Relaxed point defects in GaGeO3 (P-31m)

Each is one defect in a periodic cell, named by the atoms that it adds and removes. Nearby atoms may have rearranged, and its site needn't be the most stable one. Unless it was free, the lattice is the bulk crystal's, which may come from another functional.

One interstitial Ge atom (Ga16Ge17O48, charge -3, atomic moments summing to 0.8 μB), loosely relaxed in r2SCAN:
81
Lattice="-4.956 -8.5841 0 -9.912 0 0 0 0 -11.69" pbc="T T T"
Ga -7.466 -7.213 -11.626
Ga -4.892 -2.888 -11.633
Ga -9.926 -2.82 -11.64
Ga -2.472 -1.445 -11.435
O -13.2 -8.571 -11.149
O -10.755 -7.175 -11.145
O -13.195 -5.781 -11.119
O -5.769 -7.093 -10.671
O -10.668 -4.351 -10.682
O -8.24 -2.832 -10.65
O -5.85 -1.482 -10.68
O -8.298 -5.745 -10.638
O -5.745 -4.341 -10.639
O -3.267 -3.011 -10.55
O -8.386 -8.56 -10.544
O -10.631 -1.36 -10.544
Ge -10.232 -8.487 -9.955
Ge -14.605 -8.39 -9.951
Ge -12.319 -4.642 -9.951
Ge -7.429 -4.302 -10.01
Ge -12.39 -7.182 -9.053
Ge -7.44 -4.283 -7.553
Ge -2.493 -4.141 -7.549
Ge -0.136 -0.062 -7.548
Ge -4.831 -0.046 -7.546
O -6.603 -5.737 -6.9
O -9.12 -4.276 -6.905
O -6.599 -2.825 -6.909
O -9.063 -1.448 -6.855
O -11.522 -8.551 -6.84
O -6.724 -8.567 -6.755
O -14.061 -7.191 -6.835
O -9.081 -7.094 -6.844
O -11.609 -5.674 -6.825
O -4.179 -4.29 -6.844
O -1.609 -2.763 -6.764
O -4.088 -1.506 -6.764
Ga -12.397 -7.141 -5.756
Ga -7.46 -7.12 -5.758
Ga -9.95 -5.709 -5.808
Ga -4.947 -5.736 -5.811
Ga -4.972 -2.874 -5.767
Ga -9.892 -2.842 -5.771
Ga -7.428 -1.391 -5.82
Ga -2.485 -1.42 -5.678
O -13.183 -8.573 -4.664
O -10.765 -7.11 -4.657
O -5.812 -7.082 -4.668
O -8.303 -5.723 -4.703
O -3.332 -5.747 -4.658
O -10.68 -4.285 -4.671
O -5.759 -4.3 -4.706
O -8.261 -2.813 -4.707
O -5.83 -1.468 -4.68
O -8.224 -8.55 -4.637
O -3.354 -2.823 -4.634
O -10.745 -1.469 -4.644
Ge -4.971 -8.563 -4.069
Ge -7.439 -4.28 -4.098
Ge -2.47 -4.279 -4.072
Ge -4.968 -0.006 -4.068
Ge -7.427 -4.306 -1.748
Ge -2.503 -4.184 -1.734
Ge -0.08 -0.096 -1.73
Ge -4.834 -0.042 -1.728
O -4.202 -7.101 -1.441
O -11.472 -5.698 -1.437
O -6.619 -0.11 -1.444
O -8.943 -7.111 -1.256
O -9.102 -1.587 -1.265
O -9.107 -4.246 -1.15
O -4.231 -4.224 -1.245
O -6.641 -5.788 -1.144
O -6.532 -2.884 -1.148
O -1.654 -2.787 -1.028
O -4.049 -1.48 -1.027
O -1.712 -0.061 -1.018
Ga -12.385 -7.168 -0.551
Ga -9.889 -5.696 -0.197
Ga -4.991 -5.746 -0.19
Ga -7.402 -1.478 -0.205

One interstitial O atom (Ga16Ge16O49, charge +2), loosely relaxed in r2SCAN:
81
Lattice="-4.956 -8.5841 0 -9.912 0 0 0 0 -11.69" pbc="T T T"
Ga -4.998 -5.72 -11.667
Ga -9.955 -2.865 -11.671
Ga -12.406 -7.134 -11.59
Ga -7.457 -1.46 -11.608
O -8.34 -5.73 -10.671
O -3.381 -2.843 -10.653
O -10.7 -7.129 -10.583
O -6.071 -7.019 -10.642
O -3.372 -5.746 -10.554
O -10.763 -4.285 -10.619
O -5.805 -4.294 -10.619
O -8.332 -2.836 -10.556
O -1.074 -1.535 -10.636
O -5.756 -1.443 -10.586
O -3.154 -0.005 -10.524
O -7.918 -0.005 -10.28
Ge -7.483 -4.319 -9.983
Ge -2.527 -4.265 -9.976
Ge -9.89 -8.582 -9.936
Ge -6.211 -8.569 -9.847
O -14.107 -8.46 -9.523
O -6.204 -8.568 -8.066
Ge -14.341 -8.57 -7.718
Ge -12.342 -4.271 -7.582
Ge -7.384 -4.301 -7.583
Ge -9.836 -8.571 -7.534
O -13.859 -7.064 -6.987
O -6.516 -2.853 -6.953
O -8.885 -1.508 -7.038
O -11.533 -8.568 -6.945
O -8.968 -7.126 -6.911
O -6.572 -5.778 -6.922
O -11.474 -5.716 -6.945
O -9.064 -4.283 -6.937
O -4.107 -4.283 -6.929
O -1.623 -2.789 -6.931
O -4.013 -1.436 -6.915
Ga -4.91 -5.717 -5.887
Ga -9.867 -2.84 -5.911
Ga -12.297 -7.118 -5.82
Ga -9.878 -5.667 -5.84
Ga -4.921 -2.893 -5.844
Ga -7.34 -1.442 -5.839
Ga -7.463 -7.026 -5.708
Ga -2.507 -1.531 -5.718
O -0.783 -1.338 -4.97
O -5.751 -7.194 -4.917
O -13.125 -8.577 -4.782
O -10.679 -7.101 -4.754
O -13.211 -5.774 -4.754
O -5.734 -4.311 -4.756
O -10.689 -4.239 -4.761
O -8.261 -2.781 -4.772
O -5.725 -1.458 -4.765
O -8.157 -8.573 -4.744
O -8.284 -5.686 -4.676
O -3.324 -2.865 -4.673
Ge -14.796 -8.57 -4.145
Ge -9.878 -8.575 -4.115
Ge -12.357 -4.336 -4.104
Ge -7.406 -4.214 -4.108
Ge -2.515 -4.351 -1.729
Ge -7.472 -4.228 -1.741
Ge -5.079 -0.004 -1.721
Ge -0.014 -0.001 -1.673
O -6.595 -5.705 -1.206
O -11.554 -2.873 -1.187
O -1.744 -0.001 -1.173
O -9.161 -7.135 -1.131
O -11.594 -5.793 -1.074
O -9.155 -4.266 -1.119
O -4.196 -4.315 -1.109
O -6.634 -2.794 -1.074
O -4.198 -1.451 -1.124
O -9.112 -1.42 -0.964
O -6.732 -0.002 -1.031
O -4.161 -7.18 -0.936
Ga -7.513 -7.058 -0.224
Ga -2.552 -1.518 -0.199
Ga -9.964 -5.694 -0.019
Ga -5.005 -2.885 -0.012

One interstitial O atom (Ga16Ge16O49, charge -2), loosely relaxed in r2SCAN:
81
Lattice="-4.956 -8.5841 0 -9.912 0 0 0 0 -11.69" pbc="T T T"
O -13.24 -8.58 -10.771
O -10.738 -7.112 -10.758
O -5.783 -1.462 -10.758
O -8.281 -8.58 -10.732
O -5.796 -7.12 -10.602
O -13.228 -5.759 -10.641
O -8.269 -5.718 -10.634
O -10.7 -4.295 -10.626
O -5.744 -4.282 -10.627
O -3.314 -2.856 -10.632
O -8.274 -2.816 -10.64
O -0.84 -1.454 -10.603
Ge -14.841 -8.579 -10
Ge -12.384 -4.309 -10.002
Ge -7.427 -4.266 -10.001
Ge -10.048 -8.58 -9.901
O -11.522 -8.582 -8.597
Ge -14.776 -8.581 -7.57
Ge -9.996 -8.58 -7.612
Ge -12.391 -4.314 -7.572
Ge -7.436 -4.264 -7.572
O -6.584 -8.58 -6.981
O -6.583 -5.748 -6.993
O -11.54 -2.83 -6.991
O -13.951 -7.146 -6.875
O -9.117 -7.076 -6.914
O -11.572 -5.743 -6.86
O -9.121 -4.27 -6.946
O -4.165 -4.308 -6.949
O -6.617 -2.834 -6.863
O -4.158 -1.5 -6.915
O -8.994 -1.433 -6.878
O -11.182 -8.582 -6.142
Ga -7.474 -7.159 -5.915
Ga -4.963 -5.737 -5.869
Ga -9.92 -2.84 -5.869
Ga -2.517 -1.416 -5.915
Ga -9.912 -5.713 -5.798
Ga -4.955 -2.863 -5.802
Ga -12.36 -7.117 -5.662
Ga -7.404 -1.461 -5.664
O -8.305 -8.58 -4.823
O -5.84 -7.129 -4.786
O -8.247 -5.739 -4.775
O -5.748 -4.339 -4.76
O -10.702 -4.236 -4.757
O -3.293 -2.838 -4.777
O -0.884 -1.446 -4.786
O -3.369 -5.719 -4.694
O -8.325 -2.855 -4.693
O -13.221 -8.582 -4.644
O -10.772 -6.886 -4.461
O -5.815 -1.692 -4.462
Ge -10.053 -8.581 -4.304
Ge -5.025 -8.58 -4.116
Ge -7.422 -4.306 -4.12
Ge -2.466 -4.269 -4.118
Ge -9.894 -8.579 -1.857
Ge -14.862 -8.581 -1.738
Ge -7.439 -4.322 -1.741
Ge -2.484 -4.255 -1.741
O -11.601 -8.58 -1.214
O -9.045 -7.097 -1.223
O -4.116 -7.092 -1.17
O -11.555 -5.716 -1.157
O -6.6 -2.863 -1.155
O -9.071 -1.486 -1.17
O -4.089 -1.478 -1.223
O -6.616 -8.58 -1.115
O -6.591 -5.77 -1.107
O -9.129 -4.284 -1.131
O -4.174 -4.291 -1.131
O -1.636 -2.808 -1.106
Ga -12.365 -7.155 -0.089
Ga -9.902 -5.741 -0.076
Ga -4.945 -2.834 -0.075
Ga -7.409 -1.422 -0.089
Ga -7.47 -7.177 -0.016
Ga -4.959 -5.727 -0.018
Ga -9.917 -2.849 -0.017
Ga -2.514 -1.399 -0.017

One interstitial O atom (Ga16Ge16O49, charge +1, atomic moments summing to 0.9 μB), loosely relaxed in r2SCAN:
81
Lattice="-4.956 -8.5841 0 -9.912 0 0 0 0 -11.69" pbc="T T T"
Ga -12.393 -7.133 -11.674
Ga -7.438 -1.425 -11.665
Ga -5.006 -5.745 -11.629
Ga -9.964 -2.819 -11.632
O -8.351 -5.698 -10.655
O -3.402 -2.866 -10.662
O -10.67 -7.097 -10.643
O -6.082 -7.049 -10.576
O -3.356 -5.752 -10.588
O -10.758 -4.275 -10.626
O -5.802 -4.291 -10.621
O -8.315 -2.808 -10.585
O -5.713 -1.465 -10.649
O -1.147 -1.531 -10.591
O -12.651 -8.566 -10.461
O -8.152 -8.574 -10.486
Ge -9.934 -8.575 -9.967
Ge -7.484 -4.285 -9.996
Ge -2.529 -4.273 -10
Ge -1.233 -0.001 -9.687
O -9.384 -0.053 -9.296
O -6.425 -8.561 -7.775
Ge -14.489 -8.578 -7.572
Ge -9.881 -8.578 -7.57
Ge -12.333 -4.291 -7.591
Ge -7.382 -4.268 -7.593
O -9 -7.116 -6.981
O -6.537 -5.742 -6.972
O -11.496 -2.818 -6.958
O -4.04 -1.452 -6.975
O -11.534 -8.576 -6.886
O -13.867 -7.068 -6.932
O -11.477 -5.727 -6.934
O -9.055 -4.279 -6.93
O -4.098 -4.284 -6.936
O -6.524 -2.835 -6.932
O -8.92 -1.493 -6.901
Ga -7.424 -7.066 -5.879
Ga -9.862 -5.686 -5.853
Ga -4.894 -5.711 -5.874
Ga -9.851 -2.858 -5.858
Ga -4.909 -2.882 -5.855
Ga -2.473 -1.507 -5.852
Ga -12.298 -7.128 -5.788
Ga -7.342 -1.439 -5.777
O -8.131 -8.573 -4.862
O -5.757 -7.207 -4.94
O -0.806 -1.373 -4.911
O -10.657 -7.103 -4.753
O -13.13 -8.573 -4.713
O -13.193 -5.755 -4.737
O -8.234 -5.737 -4.748
O -10.663 -4.26 -4.744
O -5.705 -4.313 -4.75
O -8.233 -2.817 -4.727
O -3.287 -2.836 -4.739
O -5.698 -1.461 -4.75
Ge -9.811 -8.572 -4.155
Ge -14.825 -8.575 -4.117
Ge -12.347 -4.297 -4.118
Ge -7.386 -4.28 -4.116
Ge -9.963 -8.572 -1.769
Ge -5.007 -8.572 -1.678
Ge -7.472 -4.26 -1.728
Ge -2.519 -4.31 -1.732
O -11.637 -8.573 -1.175
O -6.719 -8.571 -1.151
O -6.605 -5.725 -1.153
O -1.651 -2.844 -1.166
O -4.166 -1.454 -1.159
O -9.119 -7.113 -1.148
O -11.584 -5.763 -1.114
O -4.207 -4.328 -1.134
O -9.16 -4.238 -1.13
O -6.634 -2.803 -1.109
O -4.18 -7.159 -0.973
O -9.137 -1.4 -0.967
Ga -2.569 -1.492 -0.154
Ga -7.518 -7.075 -0.134
Ga -9.951 -5.666 -0.054
Ga -4.999 -2.9 -0.057

One interstitial O atom (Ga16Ge16O49, charge -1, atomic moments summing to 0.7 μB), loosely relaxed in r2SCAN:
81
Lattice="-4.956 -8.5841 0 -9.912 0 0 0 0 -11.69" pbc="T T T"
O -10.724 -7.104 -10.812
O -5.767 -1.473 -10.815
O -13.211 -8.581 -10.726
O -8.259 -8.581 -10.677
O -5.796 -7.121 -10.591
O -13.224 -5.755 -10.641
O -8.275 -5.723 -10.624
O -10.704 -4.291 -10.628
O -5.748 -4.286 -10.629
O -3.32 -2.852 -10.625
O -8.269 -2.82 -10.638
O -0.839 -1.454 -10.59
Ge -9.998 -8.581 -10.052
Ge -14.842 -8.579 -9.994
Ge -12.385 -4.305 -9.994
Ge -7.427 -4.272 -9.995
O -6.319 -0.003 -8.766
Ge -14.825 -8.58 -7.552
Ge -12.393 -4.317 -7.564
Ge -7.437 -4.26 -7.563
Ge -10.023 -8.58 -7.486
O -6.622 -8.58 -6.971
O -6.596 -5.742 -6.974
O -1.641 -2.835 -6.973
O -13.991 -7.138 -6.887
O -9.115 -7.111 -6.91
O -11.571 -5.754 -6.871
O -9.123 -4.283 -6.939
O -4.167 -4.293 -6.939
O -6.617 -2.823 -6.869
O -4.158 -1.466 -6.91
O -9.035 -1.439 -6.891
O -11.475 -8.579 -6.406
Ga -7.456 -7.153 -5.892
Ga -4.966 -5.724 -5.865
Ga -9.922 -2.852 -5.866
Ga -2.501 -1.422 -5.893
Ga -9.923 -5.722 -5.808
Ga -4.967 -2.855 -5.807
Ga -12.396 -7.134 -5.667
Ga -7.44 -1.441 -5.669
O -8.244 -8.58 -4.779
O -5.836 -7.115 -4.77
O -8.265 -5.748 -4.773
O -3.309 -2.826 -4.771
O -0.879 -1.46 -4.772
O -3.354 -5.721 -4.699
O -10.702 -4.262 -4.748
O -5.747 -4.314 -4.747
O -8.312 -2.852 -4.698
O -13.246 -8.58 -4.609
O -10.73 -7.022 -4.554
O -5.775 -1.553 -4.555
Ge -9.916 -8.58 -4.106
Ge -5.04 -8.58 -4.105
Ge -7.43 -4.312 -4.13
Ge -2.472 -4.261 -4.128
Ge -9.883 -8.58 -1.757
Ge -4.976 -8.581 -1.73
Ge -7.439 -4.32 -1.746
Ge -2.481 -4.257 -1.746
O -11.606 -8.58 -1.216
O -9.028 -7.1 -1.188
O -11.556 -5.722 -1.174
O -6.601 -2.857 -1.174
O -4.07 -1.477 -1.189
O -6.64 -8.58 -1.084
O -4.13 -7.107 -1.148
O -6.587 -5.764 -1.107
O -9.126 -4.274 -1.136
O -4.169 -4.302 -1.139
O -1.632 -2.814 -1.104
O -9.085 -1.472 -1.149
Ga -12.383 -7.148 -0.097
Ga -9.902 -5.709 -0.092
Ga -4.946 -2.868 -0.094
Ga -7.427 -1.431 -0.097
Ga -7.449 -7.152 -0.004
Ga -4.959 -5.729 -0.009
Ga -9.916 -2.848 -0.005
Ga -2.493 -1.424 -0.003

Ga in place of one Ge atom (Ga17Ge15O48, charge +1), loosely relaxed in r2SCAN:
80
Lattice="-4.956 -8.5841 0 -9.912 0 0 0 0 -11.69" pbc="T T T"
Ga -7.446 -7.134 -11.65
Ga -4.966 -5.701 -11.65
Ga -2.49 -1.451 -11.65
Ga -12.363 -7.152 -11.648
Ga -9.922 -2.884 -11.648
Ga -7.407 -1.433 -11.648
O -10.726 -7.115 -10.597
O -13.23 -5.751 -10.59
O -8.296 -5.734 -10.599
O -10.71 -4.32 -10.598
O -5.753 -4.265 -10.599
O -3.341 -2.85 -10.598
O -8.276 -2.833 -10.588
O -5.769 -1.468 -10.598
O -3.271 -0.001 -10.59
O -5.839 -7.053 -10.544
O -10.794 -1.529 -10.546
O -8.144 0 -10.544
Ga -4.955 -8.583 -10.237
Ge -7.433 -4.292 -9.983
Ge -2.478 -4.293 -9.98
Ge -4.953 0 -9.977
Ge -7.421 -4.312 -7.592
Ge -2.468 -4.273 -7.594
Ge -4.977 0.001 -7.598
O -6.676 -8.582 -7.038
O -9.105 -7.124 -6.95
O -4.099 -7.095 -7.038
O -11.527 -5.722 -6.953
O -9.102 -4.325 -6.953
O -6.57 -2.863 -6.952
O -9.047 -1.498 -7.048
O -4.149 -1.462 -6.953
O -6.587 -5.759 -6.935
O -4.146 -4.26 -6.95
O -1.632 -2.827 -6.934
O -6.646 0 -6.935
Ge -9.908 -0.009 -6.612
Ga -12.353 -7.109 -5.907
Ga -7.489 -7.141 -5.901
Ga -4.938 -5.669 -5.902
Ga -9.892 -2.917 -5.906
Ga -7.396 -1.475 -5.906
Ga -2.535 -1.44 -5.906
Ga -9.912 -5.723 -5.825
Ga -4.955 -2.861 -5.824
O -13.348 -8.583 -4.948
O -5.726 -7.249 -4.928
O -0.76 -1.314 -4.949
O -13.235 -5.758 -4.775
O -8.282 -2.823 -4.775
O -3.263 -0.001 -4.775
O -10.774 -7.13 -4.746
O -8.265 -5.762 -4.745
O -10.702 -4.274 -4.747
O -5.745 -4.307 -4.745
O -3.306 -2.819 -4.744
O -5.815 -1.453 -4.746
Ge -9.906 -8.583 -4.121
Ge -7.437 -4.285 -4.124
Ge -2.481 -4.297 -4.119
Ge -4.959 -8.577 -3.957
Ge -12.389 -4.294 -1.716
Ge -7.434 -4.291 -1.71
Ge -4.953 -0.001 -1.713
Ge -9.908 -0.002 -1.594
O -14.024 -7.126 -1.057
O -9.057 -7.127 -1.104
O -11.553 -5.761 -1.105
O -6.588 -5.755 -1.099
O -9.123 -4.282 -1.104
O -4.165 -4.303 -1.104
O -11.545 -2.832 -1.098
O -6.597 -2.824 -1.104
O -9.066 -1.463 -1.059
O -4.1 -1.459 -1.105
O -6.642 0 -1.097
O -1.682 0 -1.058
Ga -9.911 -5.724 -0.027
Ga -4.955 -2.862 -0.028

Ga in place of one O atom (Ga17Ge16O47, charge +1), loosely relaxed in r2SCAN:
80
Lattice="-4.956 -8.5841 0 -9.912 0 0 0 0 -11.69" pbc="T T T"
Ga -7.414 -7.163 -11.674
Ga -2.442 -1.424 -11.663
O -8.221 -2.825 -10.689
O -5.812 -1.436 -10.703
O -10.811 -7.148 -10.636
O -5.797 -7.101 -10.617
O -13.205 -5.79 -10.63
O -8.287 -5.757 -10.599
O -10.696 -4.3 -10.61
O -5.734 -4.273 -10.619
O -3.309 -2.844 -10.612
O -10.704 -1.44 -10.617
O -3.275 -0.004 -10.593
Ge -14.62 -8.54 -10.173
Ge -9.916 -8.577 -10.008
Ge -12.384 -4.311 -9.988
Ge -7.417 -4.307 -10.008
Ga -7.558 -1.298 -8.584
Ge -5.053 -8.493 -7.679
Ge -9.904 -8.543 -7.578
Ge -7.471 -4.307 -7.582
Ge -2.512 -4.274 -7.586
O -9.099 -7.079 -6.967
O -11.591 -5.742 -6.958
O -6.617 -5.74 -6.965
O -9.153 -4.263 -6.971
O -4.204 -4.251 -6.971
O -6.682 -2.779 -6.963
O -1.661 -2.809 -6.978
O -4.15 -1.437 -6.962
O -6.697 -8.548 -6.939
O -4.157 -7.102 -6.914
O -9.066 -1.379 -6.93
O -6.65 -0.01 -6.916
Ga -7.466 -7.128 -5.854
Ga -9.961 -5.695 -5.864
Ga -4.983 -5.691 -5.864
Ga -9.945 -2.832 -5.882
Ga -4.981 -2.827 -5.865
Ga -2.5 -1.41 -5.876
Ga -12.445 -7.116 -5.842
Ga -7.48 -1.399 -5.661
O -8.256 -8.563 -4.776
O -10.79 -7.11 -4.771
O -8.326 -5.734 -4.781
O -3.358 -5.706 -4.757
O -10.737 -4.261 -4.786
O -5.805 -4.251 -4.809
O -3.35 -2.797 -4.776
O -0.866 -1.432 -4.784
O -13.212 -8.527 -4.694
O -5.848 -7.07 -4.74
O -8.334 -2.829 -4.723
O -5.811 -1.446 -4.721
Ge -5.02 -8.544 -4.154
Ge -2.504 -4.25 -4.152
Ge -9.924 -8.547 -4.134
Ge -7.47 -4.299 -4.142
Ge -4.99 -8.582 -1.763
Ge -7.433 -4.339 -1.765
Ge -2.462 -4.261 -1.758
Ge -9.868 -8.58 -1.742
O -11.602 -8.577 -1.158
O -11.512 -5.729 -1.163
O -6.529 -2.879 -1.21
O -14.02 -7.149 -1.115
O -9.062 -7.125 -1.084
O -6.586 -5.766 -1.11
O -9.102 -4.281 -1.106
O -4.135 -4.319 -1.109
O -11.534 -2.819 -1.113
O -4.085 -1.455 -1.113
O -9.054 -1.438 -1.126
O -1.697 -0.002 -1.11
Ga -7.374 -1.504 -0.219
Ga -12.365 -7.105 -0.135
Ga -4.912 -2.879 -0.056
Ga -9.903 -5.711 -0.025
Ga -4.959 -5.732 -0.003
Ga -9.921 -2.85 -0.009

Ga in place of one O atom (Ga17Ge16O47, charge +3), loosely relaxed in r2SCAN:
80
Lattice="-4.956 -8.5841 0 -9.912 0 0 0 0 -11.69" pbc="T T T"
Ga -7.458 -7.186 -11.63
Ga -5.038 -5.792 -11.62
O -8.261 -2.821 -10.688
O -10.751 -1.462 -10.665
O -5.834 -7.166 -10.557
O -8.338 -5.749 -10.604
O -10.682 -4.302 -10.623
O -5.76 -4.326 -10.603
O -3.325 -2.815 -10.632
O -5.853 -1.566 -10.646
O -3.33 -0.048 -10.628
O -13.123 -5.872 -10.223
O -11.14 -7.407 -10.14
Ge -9.716 -0.037 -10.122
Ge -7.457 -4.287 -9.996
Ge -2.427 -4.189 -9.966
Ge -4.953 -0.211 -9.926
Ga -12.413 -7.069 -8.634
Ge -0.147 -0.141 -7.709
Ge -7.458 -4.276 -7.599
Ge -2.513 -4.134 -7.608
Ge -4.857 -0.065 -7.583
O -13.907 -7.191 -7.265
O -11.667 -5.806 -7.275
O -11.627 -8.435 -7.245
O -9.067 -7.14 -6.993
O -6.594 -5.747 -7.01
O -9.149 -4.303 -6.975
O -4.182 -4.257 -6.994
O -6.619 -2.807 -6.974
O -1.639 -2.779 -6.902
O -9.112 -1.473 -6.922
O -4.09 -1.498 -6.891
O -1.735 -0.031 -6.894
Ga -4.968 -5.695 -5.97
Ga -7.424 -7.15 -5.884
Ga -9.885 -5.746 -5.923
Ga -7.503 -1.473 -5.879
Ga -12.415 -7.181 -5.793
Ga -9.924 -2.879 -5.827
Ga -4.991 -2.858 -5.839
Ga -2.485 -1.429 -5.74
O -10.769 -7.122 -4.851
O -5.721 -7.129 -4.896
O -3.341 -5.758 -4.872
O -10.786 -4.372 -4.884
O -5.845 -1.372 -4.872
O -8.283 -5.778 -4.801
O -5.755 -4.303 -4.802
O -8.234 -0.011 -4.806
O -8.239 -8.554 -4.721
O -8.296 -2.862 -4.748
O -3.36 -2.855 -4.713
O -10.754 -1.483 -4.686
Ge -4.964 -8.574 -4.154
Ge -7.435 -4.329 -4.177
Ge -2.511 -4.327 -4.153
Ge -9.931 -8.562 -4.148
Ge -7.41 -4.373 -1.795
Ge -4.976 -8.553 -1.74
Ge -12.386 -4.341 -1.729
Ge -4.962 -0.027 -1.723
O -9.105 -4.25 -1.186
O -6.517 -2.916 -1.221
O -6.661 -8.573 -1.127
O -6.62 -5.813 -1.092
O -11.551 -2.872 -1.141
O -4.126 -1.497 -1.137
O -9.045 -1.41 -1.114
O -14.01 -7.157 -0.98
O -9.171 -7.165 -0.966
O -11.541 -5.787 -1.013
O -4.089 -4.428 -0.955
O -6.646 -0.013 -1.022
Ga -7.375 -1.582 -0.193
Ga -9.852 -5.609 -0.1
Ga -9.919 -2.824 -0.052
Ga -2.468 -1.435 -0.06
Ga -12.377 -7.165 -0.015
Ga -4.935 -2.933 -0.041

Ga in place of one O atom (Ga17Ge16O47, charge +5), loosely relaxed in r2SCAN:
80
Lattice="-4.956 -8.5841 0 -9.912 0 0 0 0 -11.69" pbc="T T T"
Ga -4.988 -5.833 -11.56
O -10.678 -4.333 -10.659
O -8.217 -2.824 -10.689
O -3.305 -2.85 -10.697
O -5.753 -1.562 -10.695
O -0.956 -1.555 -10.715
O -8.318 -5.755 -10.643
O -5.738 -4.363 -10.61
O -5.979 -7.144 -10.535
O -3.095 -0.103 -10.432
O -13.09 -5.913 -10.218
O -11.195 -7.531 -10.124
Ge -7.438 -4.31 -9.993
Ge -12.327 -4.199 -9.976
Ge -4.892 -0.257 -9.874
Ge -1.219 -0.126 -9.729
Ga -12.333 -7.003 -8.612
Ge -7.444 -4.259 -7.598
Ge -2.515 -4.086 -7.612
Ge -0.141 -0.085 -7.596
Ge -4.84 -0.025 -7.531
O -13.915 -7.204 -7.424
O -11.675 -5.771 -7.27
O -11.609 -8.388 -7.245
O -9.05 -7.099 -6.972
O -6.584 -5.725 -6.982
O -9.138 -4.273 -6.983
O -4.178 -4.229 -6.994
O -6.608 -2.776 -6.999
O -9.097 -1.459 -7.022
O -6.707 -8.561 -6.852
O -1.637 -2.72 -6.928
O -4.057 -1.466 -6.891
Ga -9.864 -5.702 -5.911
Ga -4.989 -5.62 -5.919
Ga -9.923 -2.85 -5.852
Ga -4.983 -2.814 -5.856
Ga -7.488 -1.441 -5.921
Ga -12.382 -7.139 -5.783
Ga -7.421 -7.103 -5.816
Ga -2.483 -1.397 -5.694
O -13.203 -8.562 -4.882
O -5.693 -7.101 -4.882
O -3.345 -5.738 -4.897
O -10.791 -4.331 -4.917
O -5.84 -1.322 -4.902
O -10.759 -7.07 -4.826
O -8.282 -5.729 -4.775
O -5.75 -4.234 -4.794
O -8.3 -2.801 -4.777
O -8.232 -8.518 -4.683
O -3.357 -2.823 -4.71
O -10.721 -1.436 -4.707
Ge -9.933 -8.525 -4.157
Ge -7.438 -4.259 -4.197
Ge -2.51 -4.303 -4.185
Ge -4.933 -8.542 -4.131
Ge -12.36 -4.394 -1.787
Ge -7.353 -4.385 -1.833
Ge -4.991 -0.074 -1.755
Ge -14.841 -8.581 -1.694
O -9.042 -4.281 -1.207
O -11.477 -2.938 -1.228
O -6.453 -2.945 -1.241
O -4.124 -1.53 -1.171
O -1.696 -0.01 -1.151
O -11.466 -5.827 -1.098
O -6.547 -5.834 -1.149
O -6.669 -0.054 -1.053
O -4.032 -4.509 -0.958
O -9.031 -1.434 -1.042
O -9.235 -7.314 -0.781
O -13.996 -7.291 -0.732
Ga -2.461 -1.555 -0.271
Ga -7.321 -1.641 -0.223
Ga -12.266 -7.139 -0.056
Ga -7.463 -7.139 -0.092
Ga -9.814 -5.602 -0.126
Ga -4.902 -3.006 -0.06
Ga -9.868 -2.867 -0.052

Ga in place of one O atom (Ga17Ge16O47, charge -1), loosely relaxed in r2SCAN:
80
Lattice="-4.956 -8.5841 0 -9.912 0 0 0 0 -11.69" pbc="T T T"
Ga -4.91 -5.768 -11.664
Ga -2.442 -1.47 -11.681
Ga -9.873 -2.842 -11.646
O -5.581 -1.481 -10.667
O -10.668 -7.169 -10.616
O -5.844 -7.075 -10.59
O -13.182 -5.859 -10.578
O -8.268 -5.749 -10.588
O -10.67 -4.324 -10.567
O -5.726 -4.302 -10.597
O -3.279 -2.917 -10.62
O -0.879 -1.501 -10.589
O -3.183 -0.009 -10.591
O -8.235 -2.817 -10.539
Ge -14.809 -8.566 -10.029
Ge -12.364 -4.369 -9.977
Ge -7.403 -4.315 -9.963
Ge -4.845 -0.017 -9.958
Ga -7.621 -0.989 -9.414
Ge -9.924 -8.554 -7.551
Ge -5.12 -8.523 -7.603
Ge -7.466 -4.286 -7.554
Ge -2.523 -4.275 -7.567
O -11.589 -8.538 -6.863
O -9.114 -7.08 -6.914
O -4.175 -7.116 -6.879
O -11.597 -5.729 -6.921
O -6.632 -5.737 -6.906
O -9.156 -4.265 -6.942
O -4.204 -4.266 -6.928
O -6.648 -2.819 -6.912
O -1.69 -2.814 -6.93
O -9.151 -1.39 -6.886
O -4.164 -1.45 -6.916
O -6.744 -8.557 -6.818
Ga -9.952 -2.822 -5.85
Ga -12.442 -7.126 -5.814
Ga -7.482 -7.121 -5.79
Ga -9.963 -5.692 -5.833
Ga -4.988 -5.707 -5.822
Ga -5.005 -2.84 -5.827
Ga -7.493 -1.396 -5.823
Ga -2.527 -1.42 -5.806
O -8.261 -8.562 -4.754
O -10.742 -4.259 -4.751
O -13.216 -8.559 -4.717
O -10.795 -7.085 -4.715
O -5.841 -7.083 -4.693
O -8.326 -5.713 -4.724
O -3.357 -5.716 -4.721
O -5.788 -4.27 -4.736
O -8.319 -2.809 -4.731
O -3.367 -2.817 -4.715
O -0.889 -1.457 -4.707
O -5.846 -1.44 -4.731
Ge -9.937 -8.559 -4.143
Ge -4.999 -8.566 -4.123
Ge -7.472 -4.259 -4.104
Ge -2.504 -4.269 -4.095
Ge -4.749 -0.005 -1.822
Ge -12.347 -4.336 -1.695
Ge -7.418 -4.286 -1.707
Ge -0.022 -0.01 -1.741
O -11.452 -8.539 -1.54
O -9.088 -1.491 -1.173
O -14.022 -7.16 -1.101
O -8.99 -7.109 -1.105
O -11.529 -5.801 -1.068
O -6.554 -5.731 -1.109
O -9.088 -4.281 -1.051
O -4.131 -4.343 -1.092
O -11.499 -2.878 -1.095
O -6.561 -2.818 -1.11
O -4.015 -1.5 -1.148
O -1.688 -0.011 -1.109
Ga -7.328 -1.211 -0.331
Ga -12.34 -7.354 -0.028
Ga -7.398 -7.144 -0.001
Ga -9.9 -5.737 0.001
Ga -4.907 -2.899 -0.034
